Relaxed point defects in Cu2ZnSiTeSe3 (Cm)

Each is one defect in a periodic cell, named by the atoms that it adds and removes. Nearby atoms may have rearranged, and its site needn't be the most stable one. Unless it was free, the lattice is the bulk crystal's, which may come from another functional.

One Se vacancy (Cu12Se17Si6Te6Zn6, charge +2), relaxed in r2SCAN:
47
Lattice="7.9518 -3.9662 -5.6477 4.0678 -7.9324 5.6421 -4.0678 -7.9324 -5.6421" pbc="T T T"
Zn 5.993 -12.473 -8.24
Se 4.025 -7.813 -7.163
Te 3.835 -11.812 -7.017
Cu 7.492 -18.072 -5.957
Cu 3.956 -13.962 -5.668
Cu 3.946 -9.649 -5.676
Cu -0.03 -10.054 -5.623
Cu 3.901 -6.01 -5.585
Cu 7.953 -5.806 -5.607
Se 1.942 -13.972 -4.339
Se 5.944 -13.742 -4.311
Se -2.051 -10.151 -4.33
Se 5.952 -9.993 -4.347
Se 1.954 -9.782 -4.319
Se 1.915 -6.012 -4.251
Se 5.949 -5.815 -4.317
Se 5.95 -17.915 -4.246
Zn 2.04 -11.902 -2.962
Si 5.904 -11.853 -2.956
Zn 6.05 -15.788 -2.863
Si 9.908 -8.04 -2.922
Si 1.898 -7.93 -2.932
Zn 6.052 -7.931 -2.95
Si 5.898 -3.96 -2.921
Zn 2.008 -3.887 -2.888
Se 4.059 -11.81 -1.543
Se 0.079 -7.884 -1.487
Se 8.077 -7.928 -1.514
Se 4.066 -3.955 -1.517
Te 3.857 -15.886 -1.376
Te -0.073 -11.904 -1.387
Te 7.919 -11.879 -1.415
Te 3.918 -7.905 -1.422
Te -0.15 -3.907 -1.446
Cu 4.423 -13.742 -0.319
Cu 3.989 -9.974 0.012
Cu -0.001 -9.771 -0.007
Cu 8.05 -9.774 0.009
Cu -0.003 -5.97 -0.021
Cu 4.001 -5.809 -0.017
Se 1.993 -10.035 1.287
Se 6.023 -9.786 1.302
Se 2.006 -5.899 1.311
Si 1.915 -12.017 2.578
Zn 2.054 -7.994 2.646
Si 5.966 -7.911 2.666
Se 4.102 -8.031 4.052

One Se vacancy (Cu12Se17Si6Te6Zn6, charge -2), loosely relaxed in r2SCAN:
47
Lattice="7.9518 -3.9662 -5.6477 4.0678 -7.9324 5.6421 -4.0678 -7.9324 -5.6421" pbc="T T T"
Si 5.743 -8.044 -8.459
Te 4.009 -11.852 -7.221
Se 3.932 -7.845 -6.962
Cu 3.988 -13.887 -5.707
Cu 3.905 -9.872 -5.65
Cu -0.109 -10.145 -5.519
Cu 3.824 -5.981 -5.461
Cu 7.988 -5.908 -5.445
Se 6.068 -17.989 -4.302
Se 1.991 -14.021 -4.325
Se 5.973 -13.785 -4.294
Se 5.958 -10.057 -4.32
Se 1.939 -9.838 -4.257
Se -2.047 -10.016 -4.159
Se 1.768 -6.084 -4.23
Se 5.904 -5.821 -4.249
Zn 6.129 -15.881 -2.903
Zn 2.033 -11.942 -2.903
Si 5.917 -11.909 -2.917
Zn 6.066 -7.965 -2.921
Si 1.797 -7.981 -2.823
Zn 1.956 -3.992 -2.848
Si 5.955 -3.972 -2.823
Te 3.941 -16.045 -1.46
Se 4.077 -11.965 -1.482
Se -0.026 -7.999 -1.53
Se 8.093 -7.938 -1.503
Se 4.049 -4.011 -1.493
Te -0.102 -11.982 -1.373
Te 7.931 -11.908 -1.389
Te 3.911 -7.992 -1.411
Te -0.141 -3.964 -1.292
Cu -0.056 -14.212 -0.218
Cu 3.957 -13.944 -0.142
Cu 0.062 -9.826 0.013
Cu 8.112 -9.798 0.021
Cu 0.037 -6.147 -0.028
Cu 4.025 -5.897 0.012
Cu 4 -10.078 0.053
Zn 1.916 -13.745 1.109
Se 6.057 -9.861 1.304
Se 2.017 -5.892 1.349
Se 2.004 -10.08 1.395
Zn 2.092 -7.985 2.663
Si 5.996 -7.988 2.677
Si 1.962 -3.973 2.684
Se 4.147 -8.15 4.038

One Se vacancy (Cu12Se17Si6Te6Zn6, charge +1, atomic moments summing to 0.8 μB), loosely relaxed in r2SCAN:
47
Lattice="7.9518 -3.9662 -5.6477 4.0678 -7.9324 5.6421 -4.0678 -7.9324 -5.6421" pbc="T T T"
Zn 5.999 -12.424 -8.271
Se 4.04 -7.83 -7.164
Te 3.841 -11.808 -7.027
Cu 7.491 -18.052 -5.96
Cu 3.961 -13.953 -5.664
Cu 3.948 -9.655 -5.666
Cu -0.031 -10.056 -5.622
Cu 3.91 -6.017 -5.607
Cu 7.942 -5.851 -5.623
Se 1.943 -13.97 -4.334
Se 5.945 -13.74 -4.301
Se -2.059 -10.126 -4.337
Se 5.952 -9.996 -4.343
Se 1.952 -9.783 -4.316
Se 1.928 -6.015 -4.255
Se 5.944 -5.808 -4.32
Se 5.947 -17.908 -4.242
Zn 2.046 -11.899 -2.954
Zn 6.048 -7.925 -2.953
Si 5.909 -11.851 -2.946
Si 9.906 -8.019 -2.929
Si 1.899 -7.928 -2.933
Si 5.894 -3.958 -2.924
Zn 1.985 -3.892 -2.879
Zn 6.07 -15.788 -2.835
Se 4.066 -11.813 -1.537
Se 0.081 -7.888 -1.486
Se 8.075 -7.916 -1.519
Se 4.063 -3.956 -1.52
Te -0.173 -3.934 -1.464
Te 3.853 -15.885 -1.378
Te -0.079 -11.884 -1.397
Te 7.92 -11.866 -1.413
Te 3.917 -7.909 -1.425
Cu 4.421 -13.75 -0.312
Cu 3.985 -9.975 0.025
Cu 0.009 -9.77 0.014
Cu 8.045 -9.767 0.012
Cu 0.002 -5.975 -0.014
Cu 4.004 -5.818 -0.014
Se 1.993 -10.033 1.31
Se 6.019 -9.777 1.308
Se 2.008 -5.886 1.319
Si 1.9 -12.115 2.501
Zn 2.064 -7.999 2.652
Si 5.958 -7.91 2.677
Se 4.108 -8.025 4.069

One Se vacancy (Cu12Se17Si6Te6Zn6, charge -1, atomic moments summing to 0.6 μB), relaxed in r2SCAN:
47
Lattice="7.9518 -3.9662 -5.6477 4.0678 -7.9324 5.6421 -4.0678 -7.9324 -5.6421" pbc="T T T"
Te 4.024 -11.864 -7.23
Se 3.976 -7.893 -7.041
Cu 7.792 -18.129 -5.828
Cu 3.982 -13.901 -5.715
Cu 3.916 -9.882 -5.667
Cu -0.109 -10.152 -5.514
Cu 3.861 -6.039 -5.499
Cu 7.995 -5.942 -5.468
Se 6.01 -17.976 -4.257
Se 1.983 -14.018 -4.326
Se 5.957 -13.788 -4.292
Se 5.959 -10.069 -4.315
Se 1.951 -9.835 -4.281
Se 5.916 -5.836 -4.26
Se -2.052 -10.045 -4.166
Se 1.833 -6.086 -4.22
Zn 6.079 -15.855 -2.875
Si 9.857 -15.91 -2.878
Zn 2.033 -11.933 -2.927
Si 5.92 -11.915 -2.918
Zn 6.07 -7.977 -2.919
Si 1.81 -7.998 -2.823
Zn 1.987 -3.975 -2.845
Si 5.959 -3.99 -2.817
Se -0.039 -7.995 -1.565
Se 4.071 -11.938 -1.494
Se 8.093 -7.955 -1.496
Se 4.058 -4.005 -1.485
Te 3.889 -16.009 -1.391
Te -0.088 -11.953 -1.379
Te 7.922 -11.931 -1.375
Te 3.918 -7.978 -1.412
Te -0.146 -3.994 -1.331
Cu 4.067 -13.891 -0.11
Cu 4.009 -10.062 0.039
Cu 0.034 -9.796 0.006
Cu 8.086 -9.815 0.022
Cu 0.037 -6.172 -0.033
Cu 4.016 -5.89 0.016
Zn 1.916 -13.797 1.126
Se 6.046 -9.844 1.331
Se 2.004 -10.054 1.366
Se 2.012 -5.913 1.352
Zn 2.088 -7.978 2.698
Si 5.971 -7.963 2.694
Si 1.956 -4.001 2.694
Se 4.139 -8.123 4.1

One Te vacancy (Cu12Se18Si6Te5Zn6, charge -2), loosely relaxed in r2SCAN:
47
Lattice="7.9518 -3.9662 -5.6477 4.0678 -7.9324 5.6421 -4.0678 -7.9324 -5.6421" pbc="T T T"
Se 4.038 -8.105 -7.19
Zn 3.687 -11.897 -6.881
Cu 3.936 -6.178 -5.762
Cu -0.077 -10.074 -5.654
Cu 4.105 -13.866 -5.574
Cu 4.096 -9.92 -5.563
Se 5.913 -17.927 -4.436
Se 2.014 -13.992 -4.385
Se 2.006 -9.793 -4.391
Se 1.968 -6.082 -4.366
Se 5.922 -5.857 -4.429
Se 6.111 -13.785 -4.307
Se -2.046 -9.991 -4.291
Se 6.114 -10.015 -4.317
Se -2.072 -5.876 -4.285
Zn 6.074 -15.939 -2.987
Zn 2.086 -11.876 -3.02
Si 5.974 -11.898 -2.957
Zn 6.108 -7.857 -2.992
Zn 2.077 -3.995 -2.977
Si 6.046 -3.957 -2.991
Si 1.86 -7.935 -2.928
Se 0.01 -7.935 -1.663
Se 4.117 -11.92 -1.569
Se 8.131 -7.764 -1.553
Se 4.104 -3.958 -1.604
Te -0.051 -11.904 -1.483
Te 3.948 -7.943 -1.485
Te -0.076 -3.977 -1.474
Te 3.936 -15.87 -1.442
Te 7.963 -11.904 -1.406
Cu 0.116 -9.749 -0.131
Cu 7.994 -9.696 -0.135
Cu 0.135 -6.131 -0.115
Cu 4.051 -5.823 -0.082
Cu 0.032 -13.964 -0.014
Cu 3.972 -13.775 0.015
Cu 4.033 -10.029 -0.044
Cu 0.043 -1.929 0.006
Se 2.037 -10.007 1.315
Se 6.039 -9.795 1.286
Se 2.065 -5.864 1.306
Si 1.984 -11.959 2.619
Si 2.008 -3.909 2.606
Zn 2.161 -7.931 2.693
Si 5.989 -7.93 2.683
Se 4.18 -7.949 4.125

One Te vacancy (Cu12Se18Si6Te5Zn6, charge -1, atomic moments summing to 0.6 μB), relaxed in r2SCAN:
47
Lattice="7.9518 -3.9662 -5.6477 4.0678 -7.9324 5.6421 -4.0678 -7.9324 -5.6421" pbc="T T T"
Se 4.036 -8.047 -7.215
Zn 3.625 -11.899 -6.837
Cu 3.967 -6.139 -5.731
Cu 4.066 -13.995 -5.571
Cu -0.078 -10.071 -5.647
Cu 4.064 -9.812 -5.574
Se 5.968 -17.96 -4.386
Se 1.991 -13.974 -4.379
Se 6.086 -13.764 -4.352
Se 6.093 -10.05 -4.374
Se 1.995 -9.827 -4.385
Se 1.981 -6.085 -4.372
Se 5.981 -5.826 -4.398
Se -2.041 -9.977 -4.283
Se -2.058 -5.885 -4.262
Zn 6.056 -15.912 -2.985
Zn 2.069 -11.884 -2.967
Si 5.952 -11.9 -2.956
Zn 6.093 -7.896 -3.023
Zn 2.039 -3.992 -2.991
Si 1.882 -7.933 -2.936
Si 5.969 -3.962 -2.943
Se 0.025 -7.945 -1.685
Se 4.113 -11.923 -1.553
Se 8.122 -7.81 -1.591
Se 4.067 -3.96 -1.59
Te -0.069 -11.903 -1.462
Te 3.967 -7.95 -1.494
Te -0.08 -3.973 -1.46
Te 3.944 -15.867 -1.433
Te 7.966 -11.892 -1.431
Cu 0.122 -9.737 -0.131
Cu 8.035 -9.71 -0.103
Cu 0.14 -6.147 -0.13
Cu 4.043 -5.835 -0.089
Cu 0.071 -13.968 -0.012
Cu 3.974 -13.774 0.028
Cu 4.044 -10.03 -0.041
Cu 0.075 -1.907 -0.022
Se 2.044 -10.002 1.306
Se 6.055 -9.792 1.282
Se 2.06 -5.863 1.293
Si 2.001 -11.948 2.608
Si 2.024 -3.91 2.588
Zn 2.174 -7.927 2.677
Si 6.012 -7.933 2.68
Se 4.197 -7.931 4.104

One Si vacancy (Cu12Se18Si5Te6Zn6, charge -4), loosely relaxed in r2SCAN:
47
Lattice="7.9518 -3.9662 -5.6477 4.0678 -7.9324 5.6421 -4.0678 -7.9324 -5.6421" pbc="T T T"
Te 3.858 -11.92 -7.117
Se 4.007 -7.943 -7.114
Cu 7.883 -13.715 -5.674
Cu 7.879 -10.104 -5.66
Cu 3.948 -13.989 -5.643
Cu 0.021 -10.128 -5.616
Cu 3.862 -9.892 -5.611
Cu 3.87 -6.007 -5.619
Cu 7.947 -5.855 -5.644
Se 5.947 -17.944 -4.295
Se 1.941 -14.004 -4.312
Se 5.925 -13.798 -4.264
Se -2.049 -10.042 -4.314
Se 5.92 -10.014 -4.284
Se 1.922 -9.818 -4.309
Se 1.928 -6.024 -4.314
Se -2.064 -5.83 -4.291
Se 5.94 -5.833 -4.323
Zn 2.071 -11.801 -3.106
Zn 2.03 -4.043 -3.102
Si 9.892 -15.85 -2.929
Si 5.873 -11.876 -2.932
Si 5.875 -3.991 -2.931
Zn 6.017 -15.864 -2.84
Zn -1.81 -7.954 -2.783
Zn 5.913 -7.939 -2.739
Te 3.729 -7.918 -1.552
Se 4.037 -3.986 -1.571
Se 4.056 -11.884 -1.54
Te 7.952 -11.893 -1.48
Se 0.121 -7.938 -1.487
Se 8.096 -7.935 -1.525
Te -0.076 -11.902 -1.43
Te -0.102 -3.974 -1.426
Te 3.871 -15.874 -1.322
Cu 4.043 -9.9 -0.086
Cu 4.047 -5.943 -0.084
Cu 0.011 -13.987 0.003
Cu 4.069 -13.7 0.039
Cu 8.015 -9.819 -0.014
Se 1.998 -10.039 1.282
Se 6.01 -9.774 1.324
Se 2.009 -5.804 1.269
Zn 2.117 -7.912 2.604
Si 5.999 -7.924 2.704
Si 1.98 -3.971 2.702
Se 4.131 -7.938 4.098

One Si vacancy (Cu12Se18Si5Te6Zn6, charge -3, atomic moments summing to 0.8 μB), loosely relaxed in r2SCAN:
47
Lattice="7.9518 -3.9662 -5.6477 4.0678 -7.9324 5.6421 -4.0678 -7.9324 -5.6421" pbc="T T T"
Te 3.859 -11.919 -7.102
Se 4.017 -7.94 -7.121
Cu 7.867 -13.668 -5.684
Cu 7.877 -10.141 -5.679
Cu 3.943 -13.992 -5.635
Cu 0.026 -10.122 -5.623
Cu 3.87 -9.877 -5.619
Cu 3.874 -6.015 -5.622
Cu 7.948 -5.863 -5.649
Se 5.942 -17.946 -4.288
Se 1.937 -14 -4.303
Se 5.923 -13.793 -4.257
Se -2.05 -10.042 -4.314
Se 5.928 -10.02 -4.29
Se 1.933 -9.839 -4.319
Se 1.931 -6.026 -4.323
Se -2.061 -5.827 -4.3
Se 5.946 -5.833 -4.318
Zn 2.055 -11.81 -3.066
Zn 2.02 -4.05 -3.088
Si 9.895 -15.852 -2.938
Si 5.877 -11.876 -2.922
Si 5.881 -3.99 -2.928
Zn 6.025 -15.868 -2.844
Zn -1.827 -7.943 -2.803
Zn 5.938 -7.942 -2.76
Te 3.741 -7.918 -1.576
Se 4.034 -3.996 -1.552
Se 4.052 -11.867 -1.524
Te 7.949 -11.893 -1.464
Se 0.142 -7.94 -1.549
Se 8.098 -7.933 -1.521
Te -0.082 -11.884 -1.41
Te -0.101 -3.993 -1.418
Te 3.868 -15.87 -1.332
Cu 4.045 -9.886 -0.083
Cu 4.048 -5.946 -0.083
Cu 0.005 -13.984 0.005
Cu 4.079 -13.699 0.025
Cu 8.011 -9.814 -0.01
Se 1.993 -10.033 1.282
Se 6.007 -9.781 1.332
Se 2.012 -5.811 1.274
Zn 2.107 -7.917 2.618
Si 5.98 -7.929 2.713
Si 1.979 -3.969 2.703
Se 4.119 -7.938 4.111

One interstitial Se atom (Cu12Se19Si6Te6Zn6, charge -2), loosely relaxed in r2SCAN:
49
Lattice="7.9518 -3.9662 -5.6477 4.0678 -7.9324 5.6421 -4.0678 -7.9324 -5.6421" pbc="T T T"
Te 3.659 -11.847 -7.128
Se 4.111 -7.91 -7.046
Cu 3.626 -9.739 -5.678
Cu 3.906 -5.904 -5.726
Cu -0.207 -10.147 -5.636
Cu 4.265 -13.586 -5.131
Se 5.428 -10.951 -4.699
Se 5.911 -17.873 -4.392
Se 5.893 -5.717 -4.402
Se 2.092 -13.945 -4.267
Se -2.163 -10.056 -4.286
Se 1.771 -9.835 -4.267
Se 1.928 -6.081 -4.341
Se -2.146 -5.9 -4.256
Se 6.277 -14.074 -4.011
Se 7.5 -9.049 -3.822
Si 5.836 -3.867 -3.083
Si 9.478 -8.098 -3.049
Zn 2.05 -3.938 -3.037
Si 5.829 -12.123 -2.885
Zn -2.052 -8.017 -2.857
Si 1.861 -7.94 -2.939
Zn 1.977 -11.921 -2.805
Zn 6.116 -16.095 -2.738
Zn 6.276 -7.405 -2.638
Te 3.977 -8.114 -1.569
Se 4.05 -4.002 -1.607
Te -0.252 -11.887 -1.508
Se 0.061 -7.904 -1.484
Te -0.033 -3.902 -1.521
Te 3.884 -15.948 -1.355
Se 4.036 -12.019 -1.404
Te 7.921 -11.73 -1.45
Se 8.23 -7.465 -1.102
Cu 4.4 -5.982 -0.29
Cu 0.553 -5.979 -0.177
Cu -0.003 -13.922 -0.071
Cu 0.048 -9.853 -0.066
Cu 7.984 -9.579 -0.098
Cu -0.006 -1.821 -0.037
Cu 3.927 -13.878 0.093
Cu 4.034 -10.093 0.05
Se 2.514 -5.936 1.178
Se 2.016 -10.062 1.316
Se 6.045 -9.742 1.296
Zn 2.111 -7.889 2.591
Si 1.978 -11.929 2.71
Si 5.985 -7.905 2.715
Se 4.132 -7.904 4.093

One interstitial Se atom (Cu12Se19Si6Te6Zn6, charge -1, atomic moments summing to 0.8 μB), loosely relaxed in r2SCAN:
49
Lattice="7.9518 -3.9662 -5.6477 4.0678 -7.9324 5.6421 -4.0678 -7.9324 -5.6421" pbc="T T T"
Te 3.748 -11.833 -7.11
Se 4.063 -7.863 -7.106
Cu 3.758 -9.71 -5.7
Cu 3.918 -5.902 -5.707
Cu -0.142 -10.114 -5.628
Cu 4.126 -13.615 -5.22
Se 5.702 -10.753 -4.802
Se 5.904 -5.687 -4.376
Se 5.944 -17.878 -4.35
Se 1.995 -13.989 -4.273
Se -2.12 -10.061 -4.3
Se 1.863 -9.835 -4.318
Se 1.936 -6.064 -4.349
Se -2.116 -5.885 -4.303
Se 6.169 -13.984 -4.127
Se 7.522 -8.924 -3.627
Si 5.921 -12.036 -2.955
Si 9.582 -8.06 -3.017
Si 1.907 -7.945 -2.985
Si 5.857 -3.864 -3.019
Zn 1.995 -11.919 -2.871
Zn -2.003 -8.004 -2.913
Zn 2.023 -3.976 -2.95
Zn 6.076 -16 -2.802
Zn 6.222 -7.261 -2.532
Te 3.974 -8.123 -1.558
Se 4.064 -3.999 -1.561
Se 4.082 -11.979 -1.523
Te -0.22 -11.94 -1.524
Se 0.097 -7.971 -1.55
Te 3.883 -15.924 -1.368
Te 7.952 -11.735 -1.445
Te -0.106 -3.999 -1.448
Se 8.227 -7.529 -1.059
Cu 4.286 -5.994 -0.248
Cu -0.005 -13.982 -0.069
Cu 0.034 -9.899 -0.084
Cu 3.96 -13.813 0.025
Cu 4.043 -10.135 0.027
Cu 7.992 -9.624 0
Cu 0.15 -6.137 0.037
Cu 0 -1.889 -0.021
Se 2.363 -5.981 1.137
Se 2.012 -10.077 1.29
Se 6.016 -9.807 1.339
Zn 2.128 -7.927 2.596
Si 1.956 -11.929 2.69
Si 5.964 -7.944 2.73
Se 4.117 -7.964 4.107

One interstitial Te atom (Cu12Se18Si6Te7Zn6, charge -2), loosely relaxed in r2SCAN:
49
Lattice="7.9518 -3.9662 -5.6477 4.0678 -7.9324 5.6421 -4.0678 -7.9324 -5.6421" pbc="T T T"
Te 3.846 -11.948 -7.281
Se 4.053 -7.997 -7.149
Se 6.837 -12.178 -6.645
Cu -0.021 -10.271 -5.751
Cu 4.056 -6.057 -5.794
Cu 3.92 -13.901 -5.651
Cu 4.078 -9.948 -5.743
Cu 7.925 -18.009 -5.643
Cu 7.795 -13.988 -5.312
Se 2.013 -9.877 -4.551
Se 2.005 -5.962 -4.574
Se -2.02 -10.16 -4.399
Se -2.062 -5.807 -4.374
Se 5.976 -5.84 -4.393
Se 5.928 -17.959 -4.297
Se 5.98 -9.988 -4.255
Se 2.051 -13.884 -4.129
Se 5.776 -13.855 -4.036
Si 1.061 -7.9 -3.646
Zn -1.304 -8.005 -3.348
Zn 6.229 -7.884 -3.004
Zn 1.992 -4.08 -2.992
Si 5.883 -11.849 -2.869
Zn 2.072 -11.693 -2.897
Si 5.834 -4.005 -2.933
Zn 6.018 -15.977 -2.794
Se 3.975 -4.145 -1.596
Se 4.062 -11.738 -1.468
Se 8.195 -7.883 -1.49
Te 7.949 -11.837 -1.429
Te -0.083 -4.088 -1.422
Te 3.868 -15.929 -1.302
Te -0.019 -11.901 -1.346
Te 1.655 -8.04 -1.251
Te 4.477 -7.861 -1.208
Cu 3.987 -13.668 -0.127
Cu 0.004 -6.246 -0.146
Cu 8.032 -9.749 0.001
Cu 0.033 -1.962 -0.037
Cu 4.137 -9.967 0.162
Cu 4.13 -5.799 0.206
Se 2.026 -10.06 1.404
Se 2.038 -5.803 1.38
Se 6.125 -9.812 1.472
Si 1.975 -11.957 2.718
Zn 2.129 -7.905 2.695
Si 5.995 -7.898 2.773
Si 2.062 -3.96 2.766
Se 4.132 -7.981 4.147

One interstitial Te atom (Cu12Se18Si6Te7Zn6, charge -1, atomic moments summing to 0.8 μB), loosely relaxed in r2SCAN:
49
Lattice="7.9518 -3.9662 -5.6477 4.0678 -7.9324 5.6421 -4.0678 -7.9324 -5.6421" pbc="T T T"
Te 3.866 -11.959 -7.285
Se 4.05 -7.999 -7.152
Se 6.904 -12.078 -6.567
Cu 4.053 -9.951 -5.761
Cu 4.043 -6.068 -5.785
Cu -0.031 -10.263 -5.741
Cu 7.924 -18 -5.644
Cu 3.944 -13.907 -5.645
Cu 7.973 -10.146 -5.611
Cu 7.828 -13.952 -5.366
Se 1.996 -5.987 -4.562
Se 2.004 -9.886 -4.532
Se -2.027 -10.153 -4.387
Se -2.063 -5.805 -4.381
Se 5.979 -5.837 -4.41
Se 5.931 -17.967 -4.301
Se 2.047 -13.913 -4.163
Se 5.936 -9.971 -4.238
Se 5.803 -13.875 -4.057
Si 1.02 -7.919 -3.658
Zn -1.365 -7.983 -3.303
Zn 6.258 -7.848 -3.016
Zn 1.993 -4.088 -2.996
Si 5.894 -11.872 -2.879
Zn 2.069 -11.742 -2.92
Si 5.859 -4.01 -2.95
Zn 6.02 -15.994 -2.796
Se 3.996 -4.133 -1.606
Se 4.064 -11.754 -1.492
Se 8.19 -7.893 -1.484
Te -0.028 -11.897 -1.363
Te 7.942 -11.846 -1.423
Te -0.082 -4.085 -1.42
Te 3.87 -15.929 -1.313
Te 1.662 -7.984 -1.236
Te 4.458 -7.878 -1.242
Cu 3.992 -13.667 -0.126
Cu 8.028 -9.761 0.008
Cu 0.041 -1.952 -0.048
Cu 4.12 -9.986 0.139
Cu 4.136 -5.785 0.149
Se 2.028 -10.072 1.4
Se 2.063 -5.818 1.398
Se 6.11 -9.823 1.456
Si 1.974 -11.969 2.723
Zn 2.12 -7.936 2.709
Si 5.989 -7.915 2.765
Si 2.045 -3.951 2.765
Se 4.13 -7.971 4.142

Se in place of one Cu atom (Cu11Se19Si6Te6Zn6, charge +1), loosely relaxed in r2SCAN:
48
Lattice="7.9518 -3.9662 -5.6477 4.0678 -7.9324 5.6421 -4.0678 -7.9324 -5.6421" pbc="T T T"
Te 3.819 -11.817 -7.15
Se 4.01 -7.918 -7.139
Cu 3.945 -13.955 -5.725
Cu -0.075 -10.035 -5.683
Cu 3.99 -6.036 -5.697
Cu 3.873 -9.793 -5.646
Se 8.1 -17.928 -4.454
Se 1.952 -14.002 -4.398
Se 5.934 -13.776 -4.38
Se 5.94 -10.017 -4.411
Se 5.964 -5.773 -4.374
Se 5.523 -17.942 -4.262
Se -2.041 -10.049 -4.31
Se 1.89 -9.85 -4.298
Se 2.032 -6.079 -4.316
Se -1.476 -5.809 -4.072
Si 5.891 -11.884 -3.034
Zn 6.007 -7.909 -3.048
Si 5.78 -3.962 -2.956
Zn 6.011 -15.835 -2.909
Zn 1.948 -11.987 -2.925
Zn -1.894 -8.044 -2.888
Si 1.91 -7.969 -2.936
Zn 2.024 -3.972 -2.946
Se 4.067 -11.875 -1.629
Se 8.023 -7.863 -1.621
Te 7.909 -11.906 -1.523
Se 0.114 -7.984 -1.452
Se 4.014 -4.011 -1.486
Te 3.833 -15.859 -1.422
Te 3.934 -7.964 -1.444
Te -0.157 -12.09 -1.321
Te -0.027 -3.818 -1.309
Cu 4.234 -13.721 -0.177
Cu 7.825 -9.761 -0.237
Cu -0.016 -9.919 -0.077
Cu 0.009 -6.019 -0.075
Cu 3.973 -10.075 -0.041
Cu 3.984 -5.889 -0.018
Cu 0.048 -1.633 -0.029
Se 1.975 -10.119 1.275
Se 5.969 -9.849 1.262
Se 1.976 -5.86 1.281
Zn 2.103 -8.007 2.581
Si 5.917 -7.962 2.612
Si 1.962 -4.017 2.683
Si 2.038 -11.857 2.801
Se 4.1 -7.856 3.939

Te in place of one Cu atom (Cu11Se18Si6Te7Zn6, charge +1), loosely relaxed in r2SCAN:
48
Lattice="7.9518 -3.9662 -5.6477 4.0678 -7.9324 5.6421 -4.0678 -7.9324 -5.6421" pbc="T T T"
Se 3.992 -7.898 -7.141
Te 3.786 -11.871 -6.996
Cu 3.98 -14.015 -5.678
Cu -0.087 -10.013 -5.652
Cu 3.924 -9.76 -5.617
Cu 3.931 -6.028 -5.64
Cu 7.95 -5.536 -5.564
Se 1.961 -13.974 -4.403
Se 5.962 -13.755 -4.366
Se 5.936 -10.021 -4.354
Se -2.064 -10.013 -4.307
Se 1.905 -9.767 -4.337
Se 1.954 -6.04 -4.302
Se 5.913 -5.815 -4.304
Se 5.872 -17.947 -4.227
Se -1.568 -5.719 -3.855
Zn 1.959 -11.877 -2.974
Si 5.861 -11.884 -2.975
Zn 6.031 -7.952 -2.961
Zn 6.029 -15.715 -2.883
Si 1.875 -7.93 -2.93
Si 5.834 -4.015 -2.851
Zn 1.984 -3.941 -2.919
Si 9.943 -15.635 -2.817
Zn -1.996 -8.092 -2.776
Se 4.022 -11.892 -1.582
Se 8.065 -7.917 -1.582
Te -0.173 -12.03 -1.485
Te 7.896 -11.905 -1.48
Se 0.084 -7.972 -1.46
Se 4.005 -3.964 -1.488
Te 3.828 -15.851 -1.428
Te 3.902 -7.938 -1.443
Te -0.086 -3.81 -1.285
Cu -0.016 -9.937 -0.114
Cu 8.087 -9.796 -0.093
Cu -0.048 -6.025 -0.085
Cu 4.058 -13.728 -0.05
Cu 4.059 -10.045 -0.035
Cu 4.005 -5.861 -0.025
Te 0.419 -14.75 0.508
Se 1.985 -10.032 1.211
Se 6.099 -9.84 1.229
Se 1.959 -5.781 1.202
Zn 1.875 -7.876 2.429
Si 5.977 -7.929 2.544
Si 1.944 -3.97 2.653
Se 4.009 -8.161 3.658

Cu in place of one Se atom (Cu13Se17Si6Te6Zn6, charge -1), loosely relaxed in r2SCAN:
48
Lattice="7.9518 -3.9662 -5.6477 4.0678 -7.9324 5.6421 -4.0678 -7.9324 -5.6421" pbc="T T T"
Te 3.958 -11.965 -7.156
Se 4.071 -7.942 -7.207
Cu 4.019 -9.865 -5.813
Cu 4.126 -6.024 -5.806
Cu 7.568 -13.149 -5.665
Cu -0.085 -10.141 -5.717
Cu 3.821 -13.955 -5.589
Cu 7.755 -10.495 -5.392
Se 1.998 -9.889 -4.557
Se 2.056 -5.995 -4.619
Se 5.985 -17.961 -4.356
Se 6.024 -5.87 -4.362
Se 1.812 -13.961 -4.281
Se 5.796 -13.763 -4.201
Se -1.975 -10.015 -4.233
Se 5.802 -9.984 -4.193
Se -1.993 -5.937 -4.213
Si 1.721 -7.913 -3.369
Zn 2.016 -4.063 -3.014
Si 5.979 -3.987 -2.987
Zn 6.055 -15.915 -2.909
Si 5.794 -11.876 -2.856
Zn 1.948 -11.804 -2.931
Si 9.904 -7.914 -2.882
Zn 5.961 -7.87 -2.843
Zn -1.402 -8.163 -2.455
Se 4.092 -4.022 -1.635
Se 3.96 -11.875 -1.469
Te 7.9 -11.818 -1.452
Te 3.649 -7.927 -1.514
Se 8.037 -7.906 -1.47
Cu 0.703 -7.749 -1.481
Te 3.861 -15.914 -1.433
Te -0.047 -4.234 -1.353
Te -0.133 -11.641 -1.289
Cu 3.93 -5.861 -0.065
Cu 0.115 -13.876 -0.009
Cu 3.963 -13.793 -0.038
Cu 3.927 -9.963 0.003
Cu 0.123 -2.005 -0.034
Cu 7.982 -9.777 0.057
Se 1.924 -10.048 1.339
Se 5.933 -9.798 1.331
Se 1.947 -5.809 1.349
Si 2.035 -11.951 2.676
Zn 2.094 -7.937 2.662
Si 5.902 -7.927 2.714
Se 4.103 -7.935 4.176
